Relaxed structures: Cu6ZnO8

In Cu6ZnO8, a fraction x of the Cu atoms was replaced by Ag. Every composition used one cell of 15 atoms with 6 of these sites, and the atoms and the lattice relaxed.

Cu6ZnO8 (Fm-3m), relaxed in GAM (VASP):
{"group": "Fm-3m", "cell": {"a": 9.274}, "sites": [["Cu", "24d", 0, 0.25, 0.25], ["O", "32f", 0.1409, 0.1409, 0.1409], ["Zn", "4a", 0, 0, 0]]}

Cu5AgZnO8 (Immm), relaxed in PBEsol (VASP):
{"group": "Immm", "cell": {"a": 6.445, "b": 6.581, "c": 8.939}, "sites": [["Ag", "2b", 0, 0.5, 0.5], ["Cu", "2d", 0, 0.5, 0], ["Cu", "8k", 0.25, 0.25, 0.25], ["O", "8l", 0, 0.2904, 0.1428], ["O", "8m", 0.2406, 0.5, 0.3497], ["Zn", "2a", 0, 0, 0]]}

Cu5AgZnO8 (Immm), relaxed in GAM (VASP):
{"group": "Immm", "cell": {"a": 6.641, "b": 6.776, "c": 9.224}, "sites": [["Ag", "2b", 0, 0.5, 0.5], ["Cu", "2d", 0, 0.5, 0], ["Cu", "8k", 0.25, 0.25, 0.25], ["O", "8l", 0, 0.2908, 0.1423], ["O", "8m", 0.2445, 0.5, 0.3491], ["Zn", "2a", 0, 0, 0]]}

Cu2Ag4ZnO8 (I4/mmm), relaxed in PBEsol (VASP):
{"group": "I4/mmm", "cell": {"a": 6.58, "c": 9.801}, "sites": [["Ag", "8f", 0.25, 0.25, 0.25], ["Cu", "4c", 0, 0.5, 0], ["O", "16n", 0, 0.2869, 0.1274], ["Zn", "2a", 0, 0, 0]]}

Cu2Ag4ZnO8 (I4/mmm), relaxed in GAM (VASP):
{"group": "I4/mmm", "cell": {"a": 6.805, "c": 10.121}, "sites": [["Ag", "8f", 0.25, 0.25, 0.25], ["Cu", "4c", 0, 0.5, 0], ["O", "16n", 0, 0.2869, 0.1255], ["Zn", "2a", 0, 0, 0]]}

CuAg5ZnO8 (Immm), relaxed in PBEsol (VASP):
{"group": "Immm", "cell": {"a": 6.596, "b": 6.912, "c": 9.686}, "sites": [["Ag", "2b", 0, 0.5, 0.5], ["Ag", "8k", 0.25, 0.25, 0.25], ["Cu", "2d", 0, 0.5, 0], ["O", "8l", 0, 0.299, 0.1292], ["O", "8m", 0.2423, 0.5, 0.3637], ["Zn", "2a", 0, 0, 0]]}

CuAg5ZnO8 (Immm), relaxed in GAM (VASP):
{"group": "Immm", "cell": {"a": 6.802, "b": 7.205, "c": 9.973}, "sites": [["Ag", "2b", 0, 0.5, 0.5], ["Ag", "8k", 0.25, 0.25, 0.25], ["Cu", "2d", 0, 0.5, 0], ["O", "8l", 0, 0.3025, 0.1277], ["O", "8m", 0.2485, 0.5, 0.3642], ["Zn", "2a", 0, 0, 0]]}

Ag6ZnO8 (Fm-3m), relaxed in r2SCAN (VASP):
{"group": "Fm-3m", "cell": {"a": 9.767}, "sites": [["Ag", "24d", 0, 0.25, 0.25], ["O", "32f", 0.1364, 0.1364, 0.1364], ["Zn", "4a", 0, 0, 0]]}

Ag6ZnO8 (Fm-3m), relaxed in PBEsol (VASP):
{"group": "Fm-3m", "cell": {"a": 9.717}, "sites": [["Ag", "24d", 0, 0.25, 0.25], ["O", "32f", 0.1361, 0.1361, 0.1361], ["Zn", "4a", 0, 0, 0]]}

Ag6ZnO8 (Fm-3m), relaxed in GAM (VASP):
{"group": "Fm-3m", "cell": {"a": 10.053}, "sites": [["Ag", "24d", 0, 0.25, 0.25], ["O", "32f", 0.1353, 0.1353, 0.1353], ["Zn", "4a", 0, 0, 0]]}
